Relaxed structures from a DFT study of these cases:
- an O vacancy with added F near the interface of amorphous Al2O3 on amorphous InGaZnO4
- an O vacancy near the interface of amorphous Al2O3 on amorphous InGaZnO4

They can include metastable forms and reference structures, such as a clean host or a free molecule. Learned potentials proposed many of the starting structures, and made any amorphous part.

A periodic cell (Al52FGa20In20O157Zn20, net moment 1 μB), relaxed in r2SCAN:
270
Lattice="11 0 0 0 11 0 0 0 25.6374" pbc="T T T"
O 7.57 9.499 0.212
O 0.274 9.915 0.213
Ga 8.283 3.769 0.332
In 2.536 3.952 0.537
O 5.671 7.173 0.613
Zn 6.989 0.277 0.729
Zn 3.552 0.548 0.703
Ga 5.666 5.296 1.103
O 8.947 5.346 1.093
In 3.555 7.521 1.086
O 1.376 7.724 1.121
In 9.408 9.092 1.052
O 5.832 3.23 1.182
In 10.935 6.146 1.188
O 3.814 5.394 1.314
O 9.069 2.667 1.602
O 3.33 9.806 1.583
O 0.386 0.96 1.727
O 3.065 2.202 1.657
Zn 10.972 2.883 1.653
Zn 1.451 9.652 1.839
O 0.923 4.466 2.171
O 5.797 0.295 2.339
O 8.761 10.628 2.419
O 9.633 7.551 2.527
Ga 5.773 2.123 2.588
O 6.374 5.556 2.864
Zn 8.428 5.83 2.969
Ga 10.34 0.299 3.081
O 4.279 7.695 3.086
Ga 2.821 2.029 3.458
Zn 8.843 2.883 3.517
O 0.377 9.73 3.485
In 4.247 9.875 3.494
O 1.032 6.713 3.682
O 7.149 2.095 3.815
O 4.572 2.689 3.902
Zn 4.969 4.704 3.997
Ga 1.312 4.872 3.982
Ga 10.719 7.98 3.977
In 7.354 10.927 4.127
O 2.88 0.356 4.152
O 9.364 4.562 4.241
O 1.587 3.007 4.349
Zn 2.854 7.118 4.28
In 6.017 7.325 4.302
O 10.083 1.473 4.467
O 6.008 9.389 4.452
O 3.181 5.189 4.575
O 7.926 6.889 4.979
Zn 1.575 10.189 5.043
O 2.937 8.835 5.127
O 8.759 10.058 5.441
Ga 5.694 2.434 5.515
O 6.164 4.237 5.529
Zn 0.114 2.961 5.672
O 10.65 8.134 5.776
O 6.548 0.889 5.927
O 0.836 4.925 5.908
In 8.287 4.983 5.96
O 5.037 6.83 6.127
In 2.775 4.093 6.428
In 9.751 0.549 6.46
O 4.119 2.363 6.601
In 8.643 8.242 6.573
O 0.812 10.765 6.738
Zn 0.271 6.547 6.759
In 3.858 8.304 6.942
O 9.704 2.64 7.013
Zn 2.714 0.947 7.105
O 1.482 2.543 7.182
O 4.116 10.414 7.324
Zn 5.652 5.402 7.359
O 9.383 6.315 7.389
O 1.729 7.692 7.622
In 6.321 10.831 7.666
O 7.411 4.432 7.786
O 7.016 8.827 7.787
Ga 0.796 9.305 7.899
O 8.412 0.419 8.116
O 4.005 4.536 8.076
In 8.069 2.553 8.489
O 6.057 1.871 8.632
Ga 4.397 2.717 8.554
O 10.101 9.057 8.642
In 0.231 3.059 8.802
Zn 8.507 5.525 9.015
O 3.297 1.193 9.136
O 4.178 8.335 9.058
Ga 3.846 10.236 9.232
O 5.945 6.123 9.259
O 1.929 9.782 9.361
O 10.894 1.162 9.627
O 9.41 3.815 9.63
Zn 2.252 7.628 9.585
In 6.302 8.16 9.645
O 5.654 10.403 9.857
O 1.73 3.884 9.98
In 9.323 10.89 9.953
Zn 1.603 0.533 10.125
Ga 9.987 7.893 10.142
O 8.319 7.06 10.242
Ga 4.687 5.277 10.281
O 4.572 3.404 10.387
O 0.502 6.934 10.39
Zn 6.09 1.3 10.55
O 8.044 1.486 10.584
O 3.207 6.404 10.755
Ga 2.903 2.976 11.165
O 9.757 9.358 11.319
In 1.277 5.337 11.554
O 2.195 1.384 11.72
In 9.201 2.835 11.651
O 3.405 9.349 11.82
Zn 7.522 6.237 11.929
O 5.445 5.912 11.99
Ga 4.238 7.495 11.964
O 5.915 8.468 11.975
O 10.969 3.703 12.138
O 5.235 1.22 12.257
Zn 5.056 10.318 12.309
O 8.156 4.514 12.415
O 2.86 4.206 12.512
O 10.15 1.136 12.813
Ga 0.977 1.287 13.074
Ga 9.815 8.889 13.097
O 8.329 7.679 13.256
Ga 2.315 9.133 13.311
Zn 4.38 4.867 13.385
O 0.586 8.262 13.408
O 3.281 7.354 13.511
Ga 5.946 2.035 13.697
O 0.683 5.566 13.663
Ga 6.721 8.422 13.745
O 7.799 2.179 13.839
Al 0.038 3.974 13.874
O 1.537 10.754 13.93
O 5.894 3.844 14.021
Al 7.788 4.03 14.063
O 6.291 10.17 14.063
O 1.031 2.603 14.342
Al 0.718 6.968 14.625
O 9.508 9.901 14.585
In 9.33 1.031 14.786
O 9.526 3.873 14.827
O 7.494 5.496 15.134
O 3.133 9.229 15.114
O 5.791 7.571 15.241
O 4.138 5.695 15.331
Al 3.659 7.505 15.318
O 5.342 1.44 15.389
O 10.271 7.231 15.581
Al 1.964 10.433 15.658
Al 6.216 10.92 15.653
O 3.096 3.397 15.844
Al 5.821 5.681 15.822
O 2.004 6.773 15.775
Al 8.736 6.466 16.004
Al 9.866 8.958 16.048
Al 1.436 2.519 16.096
Al 2.51 5.051 16.108
O 7.857 0.272 16.23
O 2.277 0.993 16.312
O 10.574 1.86 16.432
Al 4.612 2.742 16.418
O 0.742 4.257 16.391
O 8.236 8.188 16.374
O 0.487 9.66 16.395
Al 9.911 3.57 16.641
O 5.748 4.092 16.779
O 5.559 9.746 16.781
Al 6.541 8.206 16.893
O 8.119 2.814 17.14
O 9.014 5.152 17.195
O 4.012 7.666 17.3
Al 7.353 4.358 17.436
O 6.683 6.335 17.439
Al 7.925 1.172 17.747
O 2.748 10.159 17.717
Al 4.221 9.319 17.84
O 4.302 1.934 17.941
O 2.643 5.216 17.881
O 1.565 2.525 18.108
Al 1.006 9.57 18.105
Al 2.656 1.038 18.16
Al 2.789 6.882 18.346
O 10.323 3.476 18.508
Al 1.184 4.303 18.485
O 6.505 0.584 18.641
O 1.413 7.94 18.59
O 10.19 9.062 18.578
O 9.334 0.813 18.746
Al 10.912 1.776 18.682
O 6.774 8.556 18.677
O 0.862 0.178 18.862
O 0.163 5.754 18.853
Al 7.218 6.915 19.139
F 7.625 4.483 19.204
Al 9.566 5.012 19.174
O 8.925 6.745 19.336
Al 10.713 7.425 19.27
Al 5.118 1.536 19.482
O 4.583 9.343 19.632
Al 9.486 10.301 19.655
Al 6.389 10.018 19.769
O 3.353 0.872 19.902
O 3.513 6.724 19.967
O 1.843 4.251 20.302
O 6.015 6.274 20.281
O 0.426 1.896 20.483
O 5.965 2.864 20.473
O 7.992 10.179 20.506
Al 0.96 0.185 20.746
Al 4.871 7.731 20.761
O 2.053 9.744 20.845
O 5.59 0.372 20.872
O 9.737 4.696 20.925
Al 5.95 4.612 21
Al 2.882 5.478 21.04
O 0.076 7.47 20.997
Al 3.747 10.44 20.957
O 10.428 10.359 21.099
O 6.251 8.705 21.426
Al 1.277 3.025 21.456
O 4.273 4.572 21.702
Al 6.583 1.661 21.849
Al 0.027 5.785 21.816
Al 1.638 8.181 21.779
O 3.632 8.281 21.994
O 1.804 6.307 22.147
Al 7.583 9.615 22.135
O 8.241 2.351 22.26
O 7.148 4.857 22.335
Al 8.847 4.21 22.396
O 2.645 2.448 22.506
O 0.995 0.43 22.555
O 0.434 4.015 22.629
O 3.87 10.943 22.756
Al 10.587 10.237 22.892
O 6.952 0.094 22.999
Al 4.07 3.351 22.981
O 9.043 9.08 22.999
O 5.578 2.432 23.127
O 9.732 5.948 23.062
Al 2.458 0.841 23.318
O 0.744 8.84 23.271
O 5.03 6.445 23.503
Al 4.14 7.909 23.628
Al 6.572 5.777 23.758
Al 9.263 7.468 23.774
Al 5.335 10.828 23.772
Al 8.711 1.753 23.887
O 9.984 0.542 24.184
O 9.307 3.56 24.194
O 7.569 7.177 24.216
O 5.354 9.118 24.243
Al 0.096 3.943 24.333
O 4.026 3.47 24.725
O 2.819 8.031 24.748
O 2.151 0.543 24.98
Al 5.699 2.65 25.043
Al 1.035 8.384 25.013
O 6.671 4.607 25.108
O 5.189 0.824 25.235
O 7.493 1.967 25.177
O 0.974 5.165 25.212
O 10.258 7.659 25.225
Al 6.551 8.243 25.221
O 0.572 2.58 25.335
Al 0.44 0.747 25.507

A periodic cell (Al52FGa20In20O157Zn20, charge +1), relaxed in r2SCAN:
270
Lattice="11 0 0 0 11 0 0 0 25.6374" pbc="T T T"
O 7.599 9.509 0.24
O 0.292 9.938 0.228
Ga 8.276 3.784 0.342
In 2.551 3.97 0.524
O 5.702 7.185 0.625
Zn 6.993 0.283 0.727
Zn 3.565 0.572 0.705
In 3.589 7.545 1.04
Ga 5.681 5.311 1.102
O 8.96 5.352 1.106
O 1.418 7.738 1.102
In 9.433 9.11 1.069
O 5.878 3.249 1.19
In 10.953 6.167 1.198
O 3.828 5.417 1.297
O 9.071 2.676 1.607
Zn 10.971 2.912 1.648
O 3.36 9.818 1.568
O 0.407 0.993 1.739
O 3.092 2.231 1.655
Zn 1.484 9.661 1.839
O 0.931 4.48 2.181
O 5.825 0.305 2.356
O 8.795 10.633 2.45
O 9.656 7.559 2.539
Ga 5.805 2.135 2.593
O 6.386 5.569 2.873
Zn 8.444 5.836 2.978
Ga 10.375 0.315 3.09
O 4.305 7.71 3.065
Ga 2.845 2.041 3.45
Zn 8.859 2.889 3.521
O 0.407 9.738 3.484
In 4.28 9.884 3.477
O 1.052 6.726 3.676
O 7.173 2.096 3.831
O 4.597 2.693 3.903
Zn 4.99 4.707 4.004
Ga 1.338 4.885 3.981
Ga 10.742 7.994 3.983
O 2.9 0.358 4.12
In 7.379 10.931 4.139
Zn 2.879 7.131 4.247
O 9.363 4.566 4.258
In 6.03 7.334 4.298
O 1.625 3.019 4.363
O 10.11 1.48 4.48
O 6.031 9.395 4.453
O 3.202 5.202 4.569
O 7.933 6.9 4.992
Zn 1.613 10.202 5.036
O 2.963 8.839 5.116
Ga 5.708 2.429 5.521
O 6.178 4.234 5.534
O 8.78 10.063 5.46
Zn 0.122 2.969 5.666
O 10.659 8.133 5.779
O 6.571 0.891 5.941
O 0.849 4.927 5.899
In 8.283 4.993 5.968
O 5.056 6.836 6.123
In 2.786 4.07 6.402
In 9.771 0.554 6.472
O 4.131 2.343 6.595
In 8.663 8.248 6.595
O 0.826 10.759 6.722
Zn 0.282 6.543 6.753
In 3.871 8.304 6.935
O 9.71 2.638 7.01
Zn 2.721 0.946 7.12
O 1.484 2.537 7.172
O 4.121 10.412 7.312
Zn 5.651 5.408 7.372
O 9.396 6.309 7.39
O 1.743 7.691 7.606
In 6.335 10.827 7.675
O 7.418 4.435 7.792
O 7.032 8.82 7.802
Ga 0.809 9.301 7.885
O 4.003 4.527 8.04
O 8.428 0.413 8.117
In 8.073 2.549 8.491
O 6.068 1.877 8.643
Ga 4.409 2.723 8.553
O 10.108 9.045 8.606
In 0.243 3.049 8.801
Zn 8.514 5.518 9.027
O 4.185 8.336 9.046
O 3.31 1.187 9.135
Ga 3.859 10.234 9.222
O 5.936 6.124 9.262
O 1.939 9.773 9.344
O 10.929 1.124 9.554
O 9.424 3.801 9.617
Zn 2.26 7.618 9.574
In 6.298 8.158 9.665
O 5.678 10.403 9.813
O 1.724 3.894 9.969
In 9.344 10.9 9.953
Zn 1.619 0.508 10.14
Ga 9.991 7.889 10.117
O 8.323 7.063 10.225
Ga 4.7 5.284 10.318
O 4.562 3.415 10.375
O 0.502 6.927 10.365
Zn 6.097 1.278 10.569
O 8.055 1.475 10.569
O 3.209 6.411 10.753
Ga 2.892 2.979 11.151
O 9.781 9.362 11.281
In 1.268 5.345 11.566
O 2.188 1.388 11.714
In 9.201 2.825 11.653
O 3.384 9.368 11.834
O 5.893 8.489 11.941
O 5.442 5.922 12.004
Zn 7.536 6.249 11.96
Ga 4.23 7.511 11.968
O 10.969 3.702 12.133
O 5.231 1.232 12.269
O 8.13 4.491 12.356
Zn 5.007 10.334 12.395
O 2.848 4.205 12.496
O 10.15 1.132 12.777
Ga 0.975 1.281 13.076
Ga 9.8 8.897 13.068
O 8.299 7.727 13.184
Ga 2.283 9.102 13.32
Zn 4.352 4.866 13.381
O 0.55 8.24 13.42
O 3.248 7.347 13.493
Ga 5.926 2.037 13.737
O 0.672 5.558 13.67
O 7.783 2.177 13.794
Ga 6.691 8.418 13.753
Al 0.035 3.963 13.878
O 1.51 10.738 13.921
O 5.883 3.86 14.041
Al 7.803 4.029 14.026
O 6.26 10.172 14.069
O 1.026 2.59 14.347
O 9.492 9.925 14.538
Al 0.662 6.946 14.662
In 9.321 1.056 14.766
O 9.518 3.833 14.808
O 7.525 5.529 14.983
O 3.098 9.21 15.127
O 5.718 7.563 15.161
O 4.11 5.656 15.303
Al 3.666 7.479 15.3
O 5.324 1.408 15.418
O 10.194 7.211 15.584
Al 5.833 5.583 15.695
Al 1.913 10.408 15.651
Al 6.221 10.886 15.682
O 1.988 6.757 15.776
O 3.067 3.36 15.88
Al 9.809 8.952 15.985
Al 1.398 2.499 16.118
Al 2.502 5.031 16.116
Al 8.612 6.482 16.061
O 7.861 0.305 16.218
O 2.213 0.954 16.343
O 8.175 8.244 16.321
O 10.535 1.867 16.427
O 0.721 4.246 16.413
O 0.434 9.636 16.396
Al 4.581 2.702 16.464
Al 9.856 3.583 16.651
O 5.723 4.04 16.773
O 5.583 9.697 16.82
Al 6.523 8.079 16.953
O 8.095 2.891 17.131
O 8.993 5.175 17.228
O 6.696 6.271 17.2
O 4.004 7.636 17.299
Al 7.284 4.451 17.504
Al 7.944 1.249 17.706
Al 4.197 9.291 17.813
O 2.715 10.118 17.751
O 2.616 5.207 17.895
O 4.228 1.887 17.986
O 1.537 2.507 18.142
Al 0.962 9.541 18.104
Al 2.602 0.988 18.192
Al 2.768 6.873 18.341
O 10.302 3.475 18.526
Al 1.138 4.306 18.47
O 6.497 0.674 18.577
O 1.38 7.916 18.61
O 10.174 9.057 18.63
Al 10.901 1.791 18.728
O 6.873 8.554 18.684
O 9.319 0.85 18.752
O 0.834 0.151 18.892
O 0.113 5.744 18.872
Al 9.507 4.999 19.194
F 7.63 4.409 19.264
Al 10.68 7.41 19.271
Al 5.046 1.506 19.517
O 8.918 6.744 19.461
O 4.681 9.303 19.587
Al 6.435 10.137 19.55
Al 9.513 10.346 19.657
Al 7.365 7.328 19.859
O 3.304 0.759 19.972
O 3.49 6.759 19.981
O 5.989 6.21 20.181
O 1.816 4.297 20.322
O 0.444 1.889 20.519
O 5.911 2.816 20.497
O 7.976 10.206 20.457
Al 4.918 7.681 20.656
Al 1.015 0.172 20.763
O 5.615 0.293 20.831
Al 5.945 4.587 20.944
O 2.033 9.642 20.898
O 9.732 4.653 20.955
Al 2.878 5.508 21.048
O 10.954 7.44 21.02
Al 3.775 10.275 21.035
O 10.432 10.384 21.122
O 6.669 8.274 21.314
Al 1.294 3.044 21.46
O 4.272 4.583 21.694
Al 6.575 1.621 21.842
Al 0.008 5.75 21.818
Al 1.402 8.188 21.767
O 4.023 8.525 21.932
O 1.825 6.423 22.129
Al 7.627 9.592 22.085
O 8.222 2.338 22.272
O 7.123 4.872 22.308
Al 8.803 4.201 22.398
O 2.654 2.464 22.509
O 1.028 0.406 22.573
O 0.508 4.073 22.646
O 3.893 10.983 22.793
O 6.926 0.032 22.95
Al 10.574 10.284 22.916
Al 4.091 3.352 22.971
O 9.051 9.103 23.012
O 5.585 2.403 23.134
O 9.736 5.951 23.082
Al 2.478 0.868 23.329
O 0.674 8.845 23.292
O 5.004 6.466 23.513
Al 4.186 7.975 23.587
Al 6.554 5.801 23.74
Al 9.276 7.481 23.786
Al 5.346 10.846 23.799
Al 8.739 1.79 23.899
O 10 0.572 24.198
O 9.319 3.576 24.18
O 7.579 7.179 24.221
Al 0.103 3.986 24.335
O 5.399 9.139 24.272
O 4.047 3.478 24.721
O 2.833 8.096 24.686
O 2.164 0.583 24.994
Al 5.718 2.666 25.042
Al 1.047 8.405 25.015
O 6.676 4.619 25.091
O 7.51 1.976 25.175
O 0.989 5.197 25.225
Al 6.589 8.253 25.235
O 5.221 0.837 25.266
O 0.574 2.615 25.339
O 10.263 7.674 25.251
Al 0.458 0.777 25.521

A periodic cell (Al52FGa20In20O157Zn20, charge +1), relaxed in r2SCAN:
270
Lattice="11 0 0 0 11 0 0 0 25.6374" pbc="T T T"
O 7.568 9.494 0.227
O 0.27 9.911 0.228
Ga 8.291 3.76 0.331
In 2.545 3.951 0.538
O 5.682 7.179 0.638
Zn 6.959 0.268 0.702
Zn 3.546 0.545 0.694
Ga 5.674 5.298 1.105
O 8.957 5.335 1.107
In 3.562 7.517 1.085
O 1.381 7.72 1.13
In 9.407 9.088 1.054
O 5.835 3.227 1.19
In 10.939 6.142 1.18
O 3.821 5.391 1.331
O 9.074 2.66 1.61
Zn 10.977 2.882 1.646
O 3.336 9.808 1.592
O 0.396 0.96 1.735
O 3.069 2.198 1.66
Zn 1.457 9.649 1.838
O 0.922 4.464 2.183
O 5.811 0.286 2.35
O 9.638 7.546 2.536
O 8.78 10.606 2.451
Ga 5.785 2.115 2.588
O 6.381 5.558 2.876
Zn 8.438 5.822 2.97
Ga 10.356 0.297 3.087
O 4.289 7.697 3.09
Ga 2.832 2.022 3.457
Zn 8.848 2.877 3.516
O 0.391 9.726 3.494
In 4.261 9.875 3.492
O 1.041 6.709 3.7
O 7.156 2.088 3.824
O 4.584 2.682 3.904
Zn 4.975 4.695 3.991
Ga 1.325 4.869 3.983
Ga 10.729 7.98 3.975
In 7.366 10.918 4.128
O 2.896 0.354 4.165
O 9.355 4.553 4.258
Zn 2.863 7.115 4.274
In 6.023 7.323 4.298
O 1.612 3.005 4.365
O 10.096 1.466 4.48
O 6.015 9.387 4.466
O 3.192 5.187 4.578
O 7.925 6.891 4.991
Zn 1.589 10.186 5.041
O 2.945 8.829 5.129
Ga 5.708 2.424 5.511
O 6.168 4.232 5.532
O 8.761 10.056 5.463
Zn 0.119 2.953 5.67
O 10.649 8.127 5.775
O 6.576 0.89 5.938
O 0.842 4.912 5.912
In 8.275 4.986 5.963
O 5.05 6.828 6.127
In 2.782 4.063 6.408
In 9.758 0.543 6.471
O 4.135 2.342 6.597
In 8.654 8.237 6.581
Zn 0.277 6.54 6.745
O 0.812 10.752 6.731
In 3.867 8.297 6.935
O 9.716 2.624 7.021
Zn 2.73 0.937 7.104
O 1.489 2.524 7.18
O 4.128 10.404 7.312
Zn 5.647 5.393 7.363
O 9.389 6.307 7.388
O 1.734 7.688 7.611
In 6.338 10.819 7.663
O 7.418 4.426 7.789
O 7.03 8.813 7.791
Ga 0.802 9.299 7.895
O 4.001 4.521 8.05
O 8.425 0.407 8.128
In 8.078 2.545 8.493
O 6.07 1.868 8.636
Ga 4.409 2.714 8.55
O 10.107 9.051 8.629
In 0.242 3.043 8.804
Zn 8.52 5.514 9.018
O 4.185 8.328 9.046
O 3.319 1.175 9.132
Ga 3.862 10.226 9.22
O 5.937 6.114 9.258
O 1.942 9.77 9.349
O 10.931 1.123 9.57
O 9.421 3.801 9.626
Zn 2.254 7.619 9.574
In 6.3 8.147 9.644
O 5.684 10.385 9.818
O 1.73 3.885 9.972
In 9.347 10.9 9.965
Zn 1.631 0.517 10.13
Ga 9.986 7.891 10.13
O 8.317 7.06 10.225
Ga 4.691 5.277 10.305
O 4.569 3.408 10.375
O 0.496 6.926 10.367
Zn 6.104 1.271 10.543
O 8.059 1.481 10.579
O 3.207 6.41 10.75
Ga 2.904 2.982 11.163
O 9.746 9.355 11.303
In 1.271 5.338 11.55
O 2.197 1.389 11.713
In 9.191 2.834 11.675
O 3.407 9.36 11.814
Zn 7.521 6.251 11.934
O 5.444 5.92 11.994
Ga 4.237 7.503 11.963
O 5.917 8.473 11.956
O 10.964 3.704 12.134
O 5.244 1.216 12.24
O 8.151 4.526 12.398
Zn 5.039 10.32 12.354
O 2.867 4.221 12.498
O 10.153 1.119 12.786
Ga 0.977 1.286 13.068
Ga 9.815 8.899 13.09
O 8.326 7.694 13.233
Ga 2.313 9.137 13.307
Zn 4.374 4.873 13.403
O 0.582 8.266 13.385
O 3.277 7.361 13.503
O 0.679 5.576 13.644
Ga 5.953 2.039 13.681
Ga 6.721 8.425 13.742
O 7.811 2.186 13.799
Al 0.041 3.983 13.876
O 1.538 10.757 13.923
O 5.898 3.844 14.001
Al 7.785 4.045 14.052
O 6.279 10.172 14.055
O 1.034 2.606 14.325
Al 0.713 6.974 14.613
O 9.505 9.907 14.576
In 9.331 1.037 14.776
O 9.519 3.878 14.812
O 7.49 5.515 15.115
O 3.137 9.237 15.102
O 5.791 7.583 15.233
O 4.142 5.704 15.325
Al 3.657 7.512 15.316
O 5.344 1.448 15.37
O 10.264 7.238 15.564
Al 6.21 10.927 15.649
Al 1.969 10.438 15.658
O 3.097 3.406 15.829
Al 5.824 5.697 15.827
O 2.001 6.778 15.759
Al 8.732 6.473 16
Al 9.864 8.965 16.043
Al 1.435 2.525 16.083
Al 2.503 5.057 16.102
O 7.854 0.28 16.216
O 2.281 1.002 16.3
O 10.572 1.865 16.408
Al 4.613 2.751 16.405
O 0.737 4.262 16.359
O 8.234 8.198 16.365
O 0.487 9.665 16.384
Al 9.91 3.574 16.631
O 5.753 4.099 16.765
O 5.556 9.753 16.778
Al 6.543 8.218 16.893
O 8.121 2.814 17.13
O 9.01 5.154 17.183
O 4.007 7.671 17.292
Al 7.355 4.355 17.434
O 6.683 6.345 17.431
Al 7.928 1.173 17.739
O 2.746 10.165 17.701
Al 4.218 9.323 17.838
O 4.308 1.942 17.928
O 2.636 5.22 17.873
Al 2.659 1.047 18.149
O 1.562 2.532 18.096
Al 1.004 9.575 18.096
Al 2.786 6.885 18.343
O 10.325 3.48 18.498
Al 1.187 4.306 18.493
O 6.508 0.59 18.637
O 1.414 7.946 18.585
O 10.189 9.066 18.569
O 9.338 0.815 18.737
Al 10.914 1.781 18.686
O 6.773 8.561 18.675
O 0.866 0.181 18.859
O 0.164 5.756 18.851
Al 7.219 6.92 19.137
F 7.625 4.487 19.198
Al 9.566 5.016 19.17
O 8.927 6.748 19.328
Al 10.714 7.43 19.267
Al 5.122 1.547 19.473
O 4.58 9.349 19.629
Al 9.486 10.303 19.649
Al 6.39 10.025 19.766
O 3.357 0.884 19.89
O 3.512 6.724 19.962
O 1.847 4.251 20.303
O 6.016 6.279 20.282
O 0.429 1.898 20.48
O 5.966 2.872 20.475
O 7.992 10.183 20.504
Al 0.96 0.184 20.743
Al 4.867 7.737 20.754
O 5.589 0.38 20.868
O 9.736 4.701 20.922
O 2.063 9.752 20.852
Al 3.753 10.46 20.947
Al 5.952 4.619 21.003
Al 2.883 5.482 21.041
O 0.078 7.475 20.995
O 10.43 10.355 21.094
O 6.245 8.712 21.428
Al 1.279 3.025 21.457
O 4.277 4.582 21.711
Al 6.583 1.667 21.847
Al 0.026 5.789 21.812
Al 1.643 8.181 21.779
O 3.629 8.259 22
O 1.799 6.303 22.149
Al 7.584 9.616 22.132
O 8.243 2.354 22.264
O 7.151 4.859 22.34
Al 8.852 4.211 22.395
O 2.646 2.45 22.512
O 0.989 0.434 22.555
O 0.426 4.008 22.628
O 3.87 10.943 22.753
Al 10.587 10.235 22.888
O 6.953 0.096 23
Al 4.072 3.354 22.984
O 9.042 9.081 23
O 5.58 2.433 23.132
O 9.736 5.946 23.066
Al 2.455 0.838 23.315
O 0.744 8.841 23.276
O 5.032 6.439 23.549
Al 4.141 7.904 23.633
Al 6.58 5.774 23.766
Al 9.266 7.468 23.774
Al 5.335 10.825 23.765
Al 8.71 1.748 23.887
O 9.984 0.538 24.192
O 9.309 3.557 24.207
O 7.575 7.175 24.227
O 5.353 9.118 24.25
Al 0.1 3.937 24.333
O 4.03 3.468 24.732
O 2.821 8.034 24.758
O 2.147 0.532 24.978
Al 5.702 2.65 25.044
Al 1.037 8.385 25.015
O 6.68 4.609 25.123
O 5.19 0.818 25.238
O 7.493 1.964 25.183
O 0.981 5.157 25.218
O 10.26 7.657 25.232
Al 6.551 8.239 25.223
O 0.577 2.576 25.341
Al 0.437 0.743 25.506
